Relaxed point defects in Pt2ThIn (P63/mmc)

Each is one defect in a periodic cell, named by the atoms that it adds and removes. Nearby atoms may have rearranged, and its site needn't be the most stable one. Unless it was free, the lattice is the bulk crystal's, which may come from another functional.

One interstitial He atom (HeIn16Pt32Th16), relaxed in r2SCAN with the lattice free:
65
Lattice="4.6371 8.0317 0 4.6371 -8.0317 0 0 0 -18.5118" pbc="T T T"
Pt 4.637 -2.699 -17.721
Pt 2.32 1.313 -17.721
Pt 6.957 1.315 -17.735
Pt 4.641 5.332 -17.721
Th 4.62 -5.388 -16.23
Th 2.32 -1.362 -16.226
Th 6.957 -1.341 -16.23
Th 4.657 2.643 -16.23
Pt 4.63 -2.696 -14.719
Pt 2.32 1.306 -14.719
Pt 6.957 1.315 -14.737
Pt 4.647 5.336 -14.719
In 2.32 3.993 -14.114
In 4.64 -0.023 -13.903
In 6.957 3.991 -13.903
In 4.638 8.009 -13.903
Pt 4.636 -5.379 -13.098
Pt 2.32 -1.362 -13.09
Pt 6.957 -1.359 -13.098
Pt 4.642 2.652 -13.098
Th 4.636 -2.699 -11.592
Th 2.32 1.312 -11.592
Th 6.957 1.315 -11.592
He 2.32 3.993 -11.592
Th 4.642 5.333 -11.592
Pt 4.636 -5.379 -10.086
Pt 2.32 -1.362 -10.094
Pt 6.957 -1.359 -10.086
Pt 4.642 2.652 -10.086
In 4.64 -0.023 -9.282
In 6.957 3.991 -9.282
In 4.638 8.009 -9.282
In 2.32 3.993 -9.071
Pt 4.63 -2.696 -8.465
Pt 2.32 1.306 -8.465
Pt 4.647 5.336 -8.465
Pt 6.957 1.315 -8.448
Th 4.62 -5.388 -6.954
Th 2.32 -1.362 -6.959
Th 6.957 -1.341 -6.954
Th 4.657 2.643 -6.954
Pt 4.637 -2.7 -5.464
Pt 2.32 1.313 -5.464
Pt 4.641 5.332 -5.464
Pt 6.957 1.315 -5.449
In 2.32 3.993 -4.659
In 4.636 -0.025 -4.64
In 6.957 3.996 -4.64
In 4.642 8.007 -4.64
Pt 4.641 -5.376 -3.834
Pt 2.32 -1.362 -3.834
Pt 6.957 -1.365 -3.834
Pt 4.636 2.655 -3.834
Th 4.641 -2.702 -2.336
Th 2.32 1.318 -2.336
Th 6.957 1.315 -2.336
Th 4.637 5.33 -2.336
Pt 4.641 -5.376 -0.839
Pt 2.32 -1.362 -0.839
Pt 6.957 -1.365 -0.839
Pt 4.636 2.655 -0.839
In 4.636 -0.025 -0.033
In 2.32 3.993 -0.014
In 6.957 3.996 -0.033
In 4.642 8.007 -0.033
